Relaxed point defects in NiPtP4 (Pna21)

Each is one defect in a periodic cell, named by the atoms that it adds and removes. Nearby atoms may have rearranged, and its site needn't be the most stable one. Unless it was free, the lattice is the bulk crystal's, which may come from another functional.

One interstitial Pt atom (Ni16P64Pt17, charge -2), loosely relaxed in r2SCAN:
97
Lattice="-11.1965 0 0 -5.5982 11.1871 0 -5.5982 0 -11.1953" pbc="T T T"
Pt -13.983 1.392 -11.179
Pt -8.384 1.388 -11.171
Pt -16.781 4.183 -11.173
Ni -16.804 9.792 -11.185
Ni -11.196 9.781 -11.19
P -17.463 7.665 -10.601
P -11.872 7.67 -10.61
P -20.273 9.095 -10.59
P -14.674 9.099 -10.588
P -17.376 1.968 -10.532
P -11.778 1.969 -10.527
P -14.569 3.616 -10.538
P -8.98 3.599 -10.539
P -14.563 6.317 -9.067
P -8.948 6.306 -9.103
P -17.378 10.442 -9.058
P -11.779 10.447 -9.066
P -14.655 0.804 -8.981
P -9.059 0.785 -8.977
P -17.448 4.771 -8.992
P -11.842 4.753 -9.003
Ni -11.188 1.378 -8.4
Ni -5.582 1.406 -8.415
Ni -8.367 4.14 -8.422
Ni -13.969 4.188 -8.411
Pt -16.792 6.981 -8.409
Pt -11.18 6.955 -8.437
Pt -19.601 9.775 -8.386
Pt -13.996 9.763 -8.377
P -7.717 2.035 -7.8
P -13.311 2.073 -7.808
P -16.113 3.513 -7.806
P -10.517 3.472 -7.815
P -7.773 7.551 -7.753
P -13.369 7.542 -7.723
P -16.2 9.186 -7.711
P -10.611 9.205 -7.707
P -10.31 6.132 -6.436
P -10.599 0.702 -6.256
P -4.984 0.828 -6.291
P -7.767 4.724 -6.312
P -13.381 4.869 -6.27
P -16.153 6.372 -6.212
P -18.872 10.43 -6.239
P -13.346 10.357 -6.175
Ni -8.186 6.747 -5.744
Pt -8.396 1.367 -5.578
Pt -13.966 1.459 -5.592
Pt -11.172 4.135 -5.596
Pt -5.585 4.162 -5.595
Ni -14.082 6.917 -5.644
Ni -16.807 9.788 -5.607
Ni -11.213 10.021 -5.64
P -17.471 7.632 -5.03
Pt -10.282 7.772 -4.989
P -14.706 9.087 -4.986
P -11.773 1.959 -4.91
P -6.188 1.977 -4.92
P -14.57 3.643 -4.923
P -8.971 3.559 -4.925
P -9.124 9.611 -4.913
P -12.451 7.927 -4.677
P -14.609 6.308 -3.466
P -8.963 6.352 -3.522
P -17.359 10.471 -3.46
P -9.054 0.808 -3.372
P -3.455 0.894 -3.361
P -11.847 4.773 -3.387
P -6.255 4.783 -3.403
P -11.797 10.506 -3.441
Ni -11.173 1.392 -2.792
Ni -5.581 1.417 -2.783
Ni -13.973 4.205 -2.799
Ni -8.381 4.186 -2.813
Pt -5.602 6.99 -2.795
Pt -14.019 9.796 -2.75
Pt -8.37 9.889 -2.743
Pt -11.231 6.943 -2.643
P -13.298 2.102 -2.176
P -7.716 2.073 -2.195
P -10.521 3.507 -2.198
P -4.923 3.531 -2.206
P -13.432 7.562 -2.101
P -7.802 7.611 -2.149
P -16.211 9.2 -2.11
P -10.605 9.225 -2.091
P -10.597 0.716 -0.661
P -5 0.722 -0.656
P -13.394 4.857 -0.665
P -7.795 4.87 -0.691
P -4.933 6.409 -0.591
P -13.328 10.36 -0.564
P -10.511 6.388 -0.539
P -7.721 10.365 -0.535
Pt -5.585 4.189 0.001
Ni -14.005 6.979 -0.007
Ni -8.39 6.984 -0.016

One interstitial Pt atom (Ni16P64Pt17, charge +1, atomic moments summing to 0.8 μB), loosely relaxed in r2SCAN:
97
Lattice="-11.1965 0 0 -5.5982 11.1871 0 -5.5982 0 -11.1953" pbc="T T T"
Pt -14.015 1.41 -11.174
Pt -8.425 1.412 -11.174
Pt -16.81 4.242 -11.164
Pt -11.208 4.2 -11.182
Ni -14.02 6.997 -11.192
P -17.485 7.682 -10.597
P -11.882 7.67 -10.6
P -20.287 9.114 -10.604
P -14.679 9.119 -10.607
P -17.405 2.004 -10.513
P -11.803 1.988 -10.549
P -14.615 3.631 -10.516
P -9.008 3.626 -10.522
P -14.6 6.327 -9.068
P -9 6.327 -9.067
P -17.396 10.453 -9.089
P -11.796 10.469 -9.082
P -14.687 0.81 -8.993
P -9.073 0.808 -9
P -17.478 4.791 -8.973
P -11.884 4.797 -8.993
Ni -11.216 1.418 -8.471
Ni -5.605 1.405 -8.407
Ni -14.003 4.201 -8.408
Ni -8.405 4.205 -8.405
Pt -16.809 6.995 -8.396
Pt -11.212 7.004 -8.392
Pt -19.614 9.786 -8.4
Pt -14.011 9.788 -8.402
P -13.356 2.08 -7.825
P -7.735 2.088 -7.835
P -16.141 3.519 -7.806
P -10.544 3.556 -7.809
P -16.213 9.198 -7.753
P -13.414 7.573 -7.732
P -7.814 7.572 -7.732
P -10.615 9.213 -7.739
P -10.645 0.964 -6.428
P -4.995 0.712 -6.291
P -13.409 4.865 -6.272
P -7.807 4.872 -6.274
P -16.12 6.386 -6.203
P -10.536 6.428 -6.195
P -18.937 10.347 -6.212
P -13.316 10.374 -6.226
Ni -16.87 9.565 -5.673
Pt -13.997 1.395 -5.597
Pt -8.313 1.44 -5.626
Pt -11.196 4.242 -5.583
Pt -5.588 4.188 -5.597
Ni -14.004 6.976 -5.616
Ni -8.419 6.98 -5.609
Ni -11.206 9.785 -5.622
P -6.301 7.551 -4.993
P -11.876 7.667 -5.011
P -14.639 9.09 -5.028
P -9.101 9.102 -5.03
P -6.123 1.981 -4.947
P -11.844 2.066 -4.93
P -14.586 3.615 -4.933
P -8.986 3.647 -4.928
Pt -10.388 0.246 -4.291
P -14.596 6.309 -3.479
P -9.009 6.331 -3.475
P -17.459 9.969 -3.541
P -11.72 10.443 -3.487
P -3.423 0.812 -3.384
P -11.874 4.824 -3.386
P -6.265 4.764 -3.403
P -8.522 0.81 -3.332
Ni -5.554 1.404 -2.799
Ni -14.018 4.219 -2.808
Ni -8.397 4.24 -2.8
Pt -5.595 6.924 -2.767
Pt -11.209 7.01 -2.789
Pt -13.912 9.74 -2.766
Pt -8.417 9.755 -2.788
Ni -11.348 1.671 -2.605
P -2.207 2.148 -2.155
P -4.932 3.527 -2.2
P -10.544 3.625 -2.152
P -7.639 2.226 -2.087
P -13.407 7.532 -2.125
P -7.818 7.533 -2.109
P -16.159 9.108 -2.056
P -10.607 9.206 -2.1
P -5.014 0.731 -0.665
P -10.64 0.781 -0.672
P -13.421 4.88 -0.664
P -7.823 4.885 -0.648
P -10.55 6.437 -0.577
P -4.941 6.398 -0.565
P -13.332 10.372 -0.565
P -7.743 10.385 -0.589
Ni -14.019 6.992 -0.002
Ni -11.212 9.8 -0.005
Ni -5.621 9.794 -0.009

One interstitial Pt atom (Ni16P64Pt17, charge +3, atomic moments summing to 0.7 μB), loosely relaxed in r2SCAN:
97
Lattice="-11.1965 0 0 -5.5982 11.1871 0 -5.5982 0 -11.1953" pbc="T T T"
Pt -13.989 1.409 -11.158
Pt -8.391 1.412 -11.184
Pt -16.801 4.212 -11.186
Pt -11.198 4.22 -11.164
Ni -14.003 7.025 -11.158
Ni -16.798 9.81 -11.191
Ni -11.2 9.821 -11.181
P -17.477 7.693 -10.588
P -11.861 7.698 -10.577
P -20.268 9.135 -10.598
P -14.673 9.138 -10.584
P -17.391 1.994 -10.527
P -11.786 2 -10.506
P -14.601 3.627 -10.515
P -8.982 3.633 -10.533
P -14.58 6.346 -9.053
P -8.991 6.352 -9.085
P -17.377 10.484 -9.066
P -11.783 10.483 -9.063
P -14.649 0.832 -8.975
P -9.064 0.824 -8.989
P -17.459 4.807 -9.004
P -11.864 4.815 -8.981
Ni -11.183 1.422 -8.405
Ni -5.585 1.413 -8.413
Ni -13.979 4.219 -8.408
Ni -8.397 4.208 -8.445
Pt -16.789 7.01 -8.386
Pt -11.201 7.024 -8.381
Pt -19.59 9.814 -8.395
Pt -13.997 9.808 -8.383
P -16.098 3.521 -7.876
P -13.314 2.1 -7.8
P -7.729 2.085 -7.819
P -10.527 3.542 -7.813
P -7.798 7.606 -7.772
P -13.397 7.6 -7.721
P -16.199 9.237 -7.716
P -10.596 9.239 -7.726
P -7.826 4.813 -6.359
P -4.966 0.719 -6.298
P -10.605 0.76 -6.282
P -13.385 4.904 -6.27
P -16.074 6.416 -6.213
P -10.541 6.457 -6.189
P -18.921 10.394 -6.191
P -13.323 10.384 -6.194
Pt -5.527 4.132 -5.715
Ni -8.449 7.096 -5.716
Pt -13.972 1.419 -5.596
Pt -8.401 1.401 -5.603
Pt -11.196 4.232 -5.592
Ni -13.989 7.017 -5.602
Ni -16.791 9.831 -5.614
Ni -11.195 9.816 -5.6
P -6.206 1.922 -4.974
P -14.555 3.633 -4.959
P -9.046 3.594 -4.978
P -17.38 7.688 -5.016
P -11.872 7.696 -4.994
P -14.663 9.14 -5.011
P -9.073 9.146 -5.006
P -11.78 1.992 -4.932
Pt -7.131 5.618 -4.184
P -14.602 6.356 -3.466
P -11.778 10.441 -3.48
P -17.382 10.482 -3.472
P -9.075 0.807 -3.411
P -3.44 0.822 -3.403
P -11.877 4.811 -3.392
P -6.324 3.741 -3.345
P -9.006 6.4 -3.243
Ni -11.191 1.409 -2.804
Ni -5.569 1.359 -2.795
Ni -13.974 4.218 -2.814
Pt -11.222 7.023 -2.763
Pt -13.988 9.814 -2.786
Pt -8.396 9.819 -2.775
Ni -8.494 4.075 -2.716
Pt -5.548 7.169 -2.726
P -7.755 1.993 -2.168
P -13.305 2.073 -2.204
P -10.595 3.509 -2.184
P -13.417 7.593 -2.128
P -10.6 9.23 -2.109
P -16.173 9.313 -2.077
P -4.734 3.436 -2.047
P -7.773 7.678 -2.008
P -10.599 0.749 -0.652
P -13.4 4.896 -0.662
P -4.998 0.742 -0.647
P -7.815 4.885 -0.622
P -4.935 6.452 -0.578
P -13.321 10.387 -0.574
P -7.727 10.396 -0.568
P -10.543 6.433 -0.55
Ni -14.004 7.016 -0.006

One interstitial Pt atom (Ni16P64Pt17, charge -1, atomic moments summing to 0.8 μB), loosely relaxed in r2SCAN:
97
Lattice="-11.1965 0 0 -5.5982 11.1871 0 -5.5982 0 -11.1953" pbc="T T T"
Pt -13.984 1.393 -11.18
Pt -8.384 1.389 -11.174
Pt -16.781 4.181 -11.174
Pt -11.184 4.189 -11.193
Ni -16.804 9.792 -11.184
Ni -11.197 9.781 -11.192
P -17.464 7.664 -10.601
P -11.871 7.668 -10.609
P -20.272 9.096 -10.591
P -14.671 9.099 -10.589
P -17.378 1.968 -10.529
P -11.78 1.971 -10.527
P -14.571 3.614 -10.535
P -8.982 3.598 -10.537
P -14.563 6.314 -9.07
P -8.95 6.308 -9.101
P -17.378 10.445 -9.062
P -11.781 10.451 -9.067
P -14.656 0.807 -8.984
P -9.058 0.787 -8.981
P -17.447 4.769 -8.992
P -11.843 4.755 -9.002
Ni -11.187 1.377 -8.403
Ni -5.584 1.405 -8.413
Ni -8.369 4.142 -8.423
Ni -13.968 4.189 -8.41
Pt -16.789 6.981 -8.41
Pt -11.18 6.96 -8.429
Pt -19.598 9.779 -8.388
Pt -13.998 9.766 -8.377
P -7.719 2.038 -7.801
P -13.311 2.077 -7.81
P -16.111 3.511 -7.805
P -10.517 3.471 -7.816
P -7.77 7.554 -7.756
P -13.373 7.544 -7.727
P -16.201 9.188 -7.718
P -10.608 9.207 -7.714
P -10.293 6.129 -6.437
P -10.6 0.708 -6.257
P -4.987 0.821 -6.291
P -7.762 4.726 -6.31
P -13.379 4.873 -6.268
P -16.152 6.374 -6.211
P -18.864 10.437 -6.246
P -13.35 10.369 -6.182
Ni -8.18 6.753 -5.738
Pt -8.397 1.372 -5.578
Pt -13.966 1.458 -5.595
Pt -11.17 4.14 -5.592
Pt -5.58 4.161 -5.593
Ni -14.086 6.939 -5.641
Ni -16.809 9.788 -5.605
Ni -11.223 10.005 -5.636
P -17.466 7.633 -5.027
Pt -10.281 7.766 -4.985
P -14.714 9.109 -4.998
P -11.774 1.964 -4.91
P -6.189 1.978 -4.918
P -14.567 3.643 -4.922
P -8.969 3.562 -4.922
P -9.104 9.599 -4.928
P -12.435 7.923 -4.687
P -14.616 6.305 -3.462
P -8.957 6.339 -3.51
P -17.366 10.471 -3.456
P -9.054 0.807 -3.372
P -3.459 0.89 -3.365
P -11.845 4.767 -3.381
P -6.256 4.779 -3.401
P -11.798 10.505 -3.438
Ni -11.175 1.39 -2.793
Ni -5.583 1.416 -2.783
Ni -13.974 4.202 -2.798
Ni -8.381 4.182 -2.81
Pt -5.606 6.989 -2.793
Pt -14.018 9.79 -2.759
Pt -8.379 9.88 -2.743
Pt -11.234 6.942 -2.639
P -13.3 2.099 -2.178
P -7.716 2.071 -2.195
P -10.52 3.501 -2.195
P -4.924 3.527 -2.202
P -13.438 7.557 -2.102
P -7.804 7.608 -2.145
P -16.212 9.2 -2.112
P -10.609 9.224 -2.079
P -10.598 0.716 -0.659
P -5 0.724 -0.658
P -13.396 4.854 -0.663
P -7.797 4.866 -0.687
P -4.934 6.407 -0.589
P -13.33 10.363 -0.568
P -10.511 6.387 -0.538
P -7.721 10.365 -0.54
Ni -14.008 6.978 -0.006
Ni -8.391 6.985 -0.015

One interstitial P atom (Ni16P65Pt16, charge +1), loosely relaxed in r2SCAN:
97
Lattice="-11.1965 0 0 -5.5982 11.1871 0 -5.5982 0 -11.1953" pbc="T T T"
Pt -16.817 4.159 -11.167
Pt -11.166 4.159 -11.171
Ni -14.003 7.002 -11.133
P -17.481 7.672 -10.607
P -11.857 7.652 -10.625
P -20.267 9.09 -10.628
P -14.665 9.101 -10.613
P -17.384 1.931 -10.545
P -11.772 1.941 -10.538
P -14.607 3.561 -10.455
P -8.966 3.577 -10.542
P -8.981 6.294 -9.1
P -17.369 10.433 -9.087
P -11.781 10.428 -9.098
P -14.644 0.783 -9.004
P -9.048 0.778 -9.01
P -11.833 4.744 -8.961
P -17.449 4.755 -8.989
P -14.588 6.286 -9.043
Ni -11.17 1.362 -8.421
Ni -5.572 1.358 -8.434
Ni -13.973 4.148 -8.371
Ni -8.367 4.158 -8.425
Pt -16.794 6.969 -8.409
Pt -11.19 6.963 -8.417
Pt -19.586 9.766 -8.428
Pt -13.988 9.76 -8.407
P -13.302 2.035 -7.811
P -7.703 2.031 -7.837
P -16.11 3.471 -7.827
P -10.497 3.474 -7.814
P -7.794 7.568 -7.799
P -10.594 9.18 -7.761
P -13.387 7.546 -7.743
P -16.189 9.177 -7.747
P -10.586 0.686 -6.289
P -4.976 0.681 -6.303
P -13.365 4.831 -6.262
P -7.744 4.853 -6.322
P -16.097 6.373 -6.221
P -10.521 6.386 -6.231
P -18.9 10.348 -6.226
P -13.312 10.327 -6.211
Ni -8.37 7.015 -5.722
Pt -8.361 1.341 -5.635
Pt -13.963 1.361 -5.611
Pt -5.533 4.145 -5.634
Pt -11.155 4.167 -5.586
Ni -13.981 6.958 -5.624
Ni -16.785 9.748 -5.636
Ni -11.186 9.756 -5.637
P -8.96 3.546 -5.084
P -17.438 7.642 -5.056
P -6.153 1.93 -4.977
P -11.86 7.647 -5.044
P -14.657 9.076 -5.027
P -9.061 9.118 -5.043
P -11.767 1.936 -4.949
P -14.544 3.568 -4.945
P -9.024 6.596 -3.708
P -6.102 4.742 -3.462
P -14.571 6.289 -3.493
P -17.389 10.404 -3.504
P -11.776 10.416 -3.501
P -9.08 0.753 -3.436
P -3.447 0.779 -3.415
P -11.854 4.749 -3.399
P -8.195 3.918 -3.03
Ni -11.218 1.329 -2.833
Ni -5.57 1.347 -2.837
Ni -13.978 4.161 -2.826
Pt -5.595 6.949 -2.822
Pt -11.221 7.006 -2.823
Pt -13.999 9.744 -2.815
Pt -8.395 9.781 -2.811
P -7.682 1.899 -2.214
P -13.321 2.038 -2.223
P -10.644 3.409 -2.191
P -4.898 3.462 -2.209
P -7.793 7.542 -2.184
P -16.209 9.162 -2.155
P -13.409 7.535 -2.142
P -10.603 9.199 -2.131
Ni -9.068 5.433 -1.924
P -10.605 0.682 -0.69
P -4.994 0.694 -0.683
P -13.404 4.844 -0.684
P -10.571 6.376 -0.557
P -4.921 6.384 -0.606
P -13.326 10.341 -0.612
P -7.725 10.345 -0.611
P -7.744 4.913 -0.338
Pt -8.389 1.376 -0.002
Pt -2.785 1.366 -0.009
Ni -14.002 6.969 -0.026
Ni -11.204 9.773 -0.022
Ni -5.598 9.756 -0.032

One interstitial P atom (Ni16P65Pt16, charge +3, atomic moments summing to 1.5 μB), loosely relaxed in r2SCAN:
97
Lattice="-11.1965 0 0 -5.5982 11.1871 0 -5.5982 0 -11.1953" pbc="T T T"
Pt -13.959 1.416 -11.183
Pt -8.403 1.403 -11.184
Ni -11.193 9.766 -11.163
P -17.462 7.668 -10.622
P -11.858 7.652 -10.61
P -20.246 9.112 -10.606
P -14.703 9.078 -10.58
P -17.385 2.019 -10.476
P -11.76 1.993 -10.542
P -14.561 3.635 -10.543
P -8.974 3.638 -10.549
P -14.567 6.332 -9.086
P -8.973 6.337 -9.092
P -17.367 10.472 -9.085
P -14.628 0.826 -8.972
P -9.038 0.82 -8.989
P -17.43 4.797 -9.018
P -11.837 4.803 -9.019
P -11.777 10.471 -9.045
Ni -11.161 1.413 -8.433
Ni -5.566 1.423 -8.387
Ni -13.963 4.213 -8.43
Ni -8.359 4.213 -8.44
Pt -16.779 7.002 -8.418
Pt -11.179 7.005 -8.408
Pt -19.578 9.801 -8.402
Pt -13.986 9.789 -8.395
P -13.291 2.103 -7.827
P -7.699 2.098 -7.828
P -16.1 3.536 -7.822
P -10.497 3.546 -7.846
P -7.783 7.584 -7.756
P -16.187 9.205 -7.758
P -13.38 7.58 -7.746
P -10.579 9.21 -7.734
P -10.545 0.725 -6.326
P -4.971 0.746 -6.275
P -13.375 4.899 -6.306
P -7.766 4.9 -6.314
P -16.096 6.424 -6.223
P -10.5 6.445 -6.214
P -18.908 10.384 -6.214
P -13.293 10.386 -6.212
Ni -16.772 9.779 -5.657
Pt -13.963 1.417 -5.6
Pt -8.337 1.424 -5.633
Pt -11.154 4.245 -5.648
Pt -5.565 4.224 -5.619
Ni -13.978 7.01 -5.633
Ni -8.38 7.011 -5.635
Ni -11.176 9.809 -5.62
P -11.76 2.054 -5.124
P -6.149 2.009 -4.962
P -14.566 3.653 -4.97
P -8.946 3.653 -4.987
P -17.448 7.654 -5.04
P -11.843 7.693 -5.03
P -14.639 9.119 -5.039
P -9.053 9.123 -5.031
P -17.386 10.222 -3.575
P -8.876 0.821 -3.453
P -11.853 4.84 -3.455
P -14.577 6.359 -3.503
P -8.968 6.359 -3.505
P -11.764 10.472 -3.489
P -3.507 0.809 -3.436
P -6.242 4.809 -3.434
P -10.902 1.686 -3.101
Ni -5.6 1.408 -2.832
Ni -8.355 4.243 -2.847
Ni -13.993 4.255 -2.846
Pt -11.184 7.025 -2.815
Pt -5.582 6.986 -2.808
Pt -13.985 9.8 -2.803
Pt -8.399 9.773 -2.799
P -7.692 2.131 -2.203
P -2.424 2.191 -2.198
P -4.947 3.534 -2.222
P -10.451 3.7 -2.235
P -13.388 7.592 -2.15
P -7.789 7.569 -2.135
P -16.168 9.18 -2.132
P -10.601 9.218 -2.132
Ni -12.16 0.525 -1.935
P -5.014 0.716 -0.679
P -13.388 4.898 -0.69
P -7.78 4.888 -0.687
P -10.519 6.428 -0.61
P -4.917 6.415 -0.606
P -13.308 10.377 -0.595
P -7.749 10.324 -0.529
P -10.551 0.664 -0.392
Pt -11.174 4.201 -0.019
Pt -5.575 4.206 -0.014
Ni -13.99 7.006 -0.028
Ni -8.396 6.995 -0.018
Ni -11.198 9.785 -0.016

One interstitial P atom (Ni16P65Pt16, charge -1), loosely relaxed in r2SCAN:
97
Lattice="-11.1965 0 0 -5.5982 11.1871 0 -5.5982 0 -11.1953" pbc="T T T"
Pt -13.988 1.38 -11.185
Pt -8.38 1.396 -11.182
Pt -11.197 4.193 -11.173
Ni -19.615 7.003 -11.186
Ni -11.196 9.778 -11.192
Pt -16.863 4.227 -11.107
P -14.61 3.625 -10.568
P -17.459 7.68 -10.603
P -11.871 7.667 -10.603
P -20.261 9.117 -10.601
P -14.653 9.119 -10.617
P -17.384 1.958 -10.495
P -11.783 1.978 -10.536
P -9.002 3.609 -10.508
P -14.58 6.329 -9.073
P -8.978 6.324 -9.055
P -11.769 10.449 -9.067
P -17.368 10.46 -9.076
P -14.654 0.806 -8.998
P -9.052 0.811 -8.993
P -11.861 4.783 -8.987
P -17.458 4.797 -8.925
Ni -11.181 1.397 -8.417
Ni -5.58 1.389 -8.403
Ni -13.993 4.196 -8.425
Ni -8.386 4.199 -8.391
Pt -16.787 7.002 -8.385
Pt -11.192 6.989 -8.391
Pt -19.584 9.786 -8.392
Pt -13.986 9.787 -8.398
P -13.321 2.075 -7.83
P -7.714 2.074 -7.819
P -16.116 3.503 -7.806
P -10.529 3.517 -7.801
P -13.395 7.573 -7.742
P -7.792 7.57 -7.73
P -16.188 9.21 -7.74
P -10.587 9.201 -7.725
P -10.584 0.714 -6.281
P -4.993 0.718 -6.273
P -13.416 4.864 -6.293
P -7.785 4.876 -6.27
P -16.111 6.413 -6.192
P -10.513 6.41 -6.188
P -18.908 10.36 -6.199
P -13.298 10.357 -6.204
Pt -13.974 1.385 -5.626
Pt -8.347 1.381 -5.634
Pt -11.204 4.203 -5.616
Pt -5.559 4.196 -5.614
Ni -13.99 6.998 -5.621
Ni -8.383 7 -5.613
Ni -16.779 9.767 -5.626
Ni -11.176 9.782 -5.611
P -11.808 1.949 -4.975
P -14.581 3.603 -4.951
P -17.449 7.662 -5.008
P -11.847 7.675 -5.013
P -14.644 9.111 -5.014
P -9.047 9.106 -5.01
P -6.156 1.983 -4.942
P -9.032 3.568 -4.91
P -8.955 0.734 -3.455
P -12.006 4.913 -3.502
P -8.966 6.304 -3.487
P -14.594 6.357 -3.486
P -17.356 10.381 -3.511
P -11.733 10.451 -3.477
P -3.408 0.8 -3.419
P -6.138 4.815 -3.423
Ni -11.202 1.217 -2.878
P -9.684 2.848 -2.872
Ni -5.523 1.377 -2.83
Ni -14.074 4.245 -2.842
Ni -8.147 4.302 -2.837
Pt -11.18 7.004 -2.786
Pt -5.568 7.016 -2.788
Pt -13.952 9.751 -2.786
Pt -8.366 9.779 -2.808
P -7.646 2.034 -2.18
P -13.309 2.126 -2.181
P -4.909 3.503 -2.203
P -13.388 7.565 -2.116
P -7.797 7.559 -2.138
P -16.172 9.195 -2.113
P -10.569 9.203 -2.122
P -11.461 3.467 -2.028
P -10.613 0.697 -0.654
P -4.994 0.729 -0.677
P -7.793 4.892 -0.674
P -13.49 4.921 -0.635
P -10.532 6.408 -0.577
P -4.942 6.41 -0.584
P -13.308 10.359 -0.587
P -7.711 10.374 -0.605
Ni -8.405 6.992 -0.002
Ni -11.188 9.795 -0.011

One interstitial P atom (Ni16P65Pt16, charge +2, atomic moments summing to 0.8 μB), loosely relaxed in r2SCAN:
97
Lattice="-11.1965 0 0 -5.5982 11.1871 0 -5.5982 0 -11.1953" pbc="T T T"
Pt -13.964 1.402 -11.179
Pt -8.391 1.403 -11.19
Ni -11.176 9.73 -11.131
P -8.973 3.632 -10.558
P -11.852 7.635 -10.598
P -17.456 7.666 -10.62
P -20.243 9.102 -10.592
P -14.686 9.094 -10.592
P -17.363 1.99 -10.501
P -11.762 1.987 -10.545
P -14.562 3.623 -10.546
P -14.564 6.332 -9.086
P -8.969 6.334 -9.089
P -17.362 10.467 -9.081
P -14.629 0.82 -8.977
P -9.031 0.815 -8.997
P -17.427 4.788 -9.024
P -11.836 4.797 -9.022
P -11.765 10.456 -9.047
Ni -11.159 1.409 -8.434
Ni -5.562 1.414 -8.396
Ni -13.964 4.21 -8.431
Ni -8.358 4.209 -8.444
Pt -16.776 6.997 -8.417
Pt -11.176 6.996 -8.401
Pt -19.571 9.797 -8.393
Pt -13.982 9.788 -8.396
P -13.294 2.096 -7.828
P -7.694 2.092 -7.834
P -16.101 3.528 -7.827
P -10.496 3.543 -7.849
P -7.779 7.581 -7.751
P -16.184 9.203 -7.751
P -13.377 7.58 -7.746
P -10.576 9.205 -7.722
P -10.546 0.724 -6.325
P -4.97 0.745 -6.275
P -13.379 4.904 -6.308
P -7.766 4.898 -6.315
P -16.099 6.426 -6.218
P -10.498 6.45 -6.207
P -18.905 10.386 -6.203
P -13.293 10.387 -6.209
Pt -11.156 4.251 -5.653
Pt -13.961 1.42 -5.597
Pt -8.338 1.426 -5.636
Pt -5.565 4.222 -5.623
Ni -13.98 7.017 -5.63
Ni -8.378 7.014 -5.63
Ni -16.774 9.781 -5.639
Ni -11.175 9.808 -5.614
P -11.757 2.061 -5.134
P -6.15 2.007 -4.964
P -14.568 3.656 -4.97
P -8.949 3.656 -4.987
P -17.447 7.658 -5.03
P -11.843 7.697 -5.024
P -14.642 9.127 -5.03
P -9.052 9.13 -5.02
P -8.894 0.826 -3.454
P -11.864 4.849 -3.459
P -14.584 6.37 -3.502
P -8.971 6.364 -3.5
P -17.378 10.24 -3.536
P -11.771 10.473 -3.482
P -3.501 0.831 -3.418
P -6.255 4.814 -3.44
P -10.917 1.716 -3.109
Ni -8.363 4.249 -2.851
Ni -14.014 4.275 -2.855
Ni -5.608 1.408 -2.836
Pt -11.185 7.031 -2.812
Pt -5.58 6.984 -2.806
Pt -13.989 9.802 -2.795
Pt -8.39 9.773 -2.795
P -7.705 2.125 -2.205
P -2.42 2.233 -2.211
P -4.964 3.536 -2.233
P -10.461 3.705 -2.243
P -13.39 7.596 -2.146
P -7.786 7.572 -2.131
P -16.171 9.166 -2.104
P -10.598 9.226 -2.128
Ni -12.221 0.596 -1.994
P -5.009 0.718 -0.684
P -13.389 4.897 -0.694
P -7.784 4.882 -0.689
P -10.517 6.427 -0.608
P -4.915 6.407 -0.603
P -13.312 10.371 -0.587
P -10.564 0.624 -0.46
P -7.695 10.33 -0.536
Pt -11.172 4.194 -0.025
Pt -5.578 4.199 -0.02
Ni -13.984 7 -0.022
Ni -8.393 6.992 -0.014
Ni -11.196 9.786 -0.014

One interstitial P atom (Ni16P65Pt16, charge +4, atomic moments summing to 0.7 μB), relaxed in r2SCAN:
97
Lattice="-11.1965 0 0 -5.5982 11.1871 0 -5.5982 0 -11.1953" pbc="T T T"
Pt -13.96 1.412 -11.19
Ni -11.19 9.756 -11.155
P -8.971 3.636 -10.552
P -11.857 7.646 -10.603
P -17.461 7.667 -10.616
P -20.243 9.11 -10.6
P -14.704 9.077 -10.576
P -17.381 2.022 -10.483
P -11.759 1.988 -10.543
P -14.561 3.633 -10.546
P -14.568 6.335 -9.084
P -8.971 6.336 -9.091
P -17.366 10.476 -9.08
P -14.63 0.826 -8.976
P -9.036 0.823 -8.993
P -17.429 4.801 -9.02
P -11.837 4.802 -9.02
P -11.776 10.467 -9.04
Ni -11.161 1.414 -8.435
Ni -5.567 1.423 -8.393
Ni -13.962 4.215 -8.431
Ni -8.357 4.214 -8.442
Pt -16.779 7.005 -8.413
Pt -11.177 7.003 -8.405
Pt -19.576 9.803 -8.4
Pt -13.983 9.791 -8.392
P -13.292 2.109 -7.836
P -7.696 2.103 -7.834
P -16.098 3.542 -7.826
P -10.495 3.55 -7.846
P -7.783 7.586 -7.755
P -16.184 9.21 -7.754
P -13.378 7.582 -7.745
P -10.578 9.208 -7.732
P -10.546 0.734 -6.328
P -4.971 0.75 -6.278
P -13.374 4.904 -6.307
P -7.766 4.905 -6.317
P -16.092 6.434 -6.221
P -10.498 6.448 -6.213
P -18.908 10.391 -6.214
P -13.289 10.388 -6.211
Pt -13.965 1.422 -5.606
Pt -8.338 1.426 -5.639
Pt -11.155 4.249 -5.649
Pt -5.566 4.231 -5.619
Ni -13.977 7.013 -5.632
Ni -8.38 7.016 -5.633
Ni -16.769 9.795 -5.647
Ni -11.177 9.811 -5.62
P -11.762 2.063 -5.129
P -6.152 2.013 -4.967
P -14.569 3.658 -4.974
P -8.948 3.659 -4.991
P -17.455 7.651 -5.031
P -11.842 7.694 -5.028
P -14.634 9.121 -5.037
P -9.056 9.127 -5.034
P -17.391 10.144 -3.557
P -8.878 0.821 -3.457
P -11.858 4.844 -3.459
P -14.575 6.358 -3.502
P -8.968 6.363 -3.506
P -11.765 10.472 -3.487
P -3.518 0.808 -3.446
P -6.248 4.804 -3.436
P -10.897 1.711 -3.095
Ni -5.606 1.406 -2.834
Ni -8.355 4.241 -2.848
Ni -13.992 4.255 -2.847
Pt -11.186 7.025 -2.814
Pt -5.58 6.975 -2.803
Pt -13.983 9.798 -2.8
Pt -8.391 9.774 -2.799
P -7.693 2.129 -2.207
P -2.445 2.194 -2.212
P -4.958 3.528 -2.22
P -10.458 3.708 -2.234
P -13.385 7.589 -2.147
P -7.791 7.563 -2.127
P -16.153 9.162 -2.105
P -10.598 9.22 -2.132
Ni -12.186 0.516 -1.975
P -5.014 0.713 -0.684
P -13.386 4.898 -0.69
P -7.778 4.889 -0.682
P -10.519 6.429 -0.607
P -4.912 6.413 -0.601
P -13.306 10.375 -0.594
P -7.738 10.317 -0.519
P -10.561 0.652 -0.397
Pt -2.791 1.397 -0.006
Pt -11.174 4.202 -0.02
Pt -5.576 4.204 -0.014
Ni -13.987 7.005 -0.024
Ni -8.395 6.995 -0.013
Ni -11.195 9.783 -0.014
